Relaxed crystal structures

Mn2Ge (I4/mmm), relaxed in r2SCAN:
{"group": "I4/mmm", "cell": {"a": 3.724, "c": 12.816}, "sites": [["Mn", "4c", 0, 0.5, 0], ["Mn", "4e", 0, 0, 0.3333], ["Ge", "4e", 0, 0, 0.1351]]}
